Relaxed crystal structures

YHf3N4 (Cmmm), relaxed in PBEsol:
{"group": "Cmmm", "cell": {"a": 9.151, "b": 6.487, "c": 3.228}, "sites": [["Y", "2a", 0, 0, 0], ["Hf", "2b", 0.5, 0, 0], ["Hf", "4f", 0.25, 0.25, 0.5], ["N", "4g", 0.2568, 0, 0], ["N", "4j", 0, 0.2646, 0.5]]}
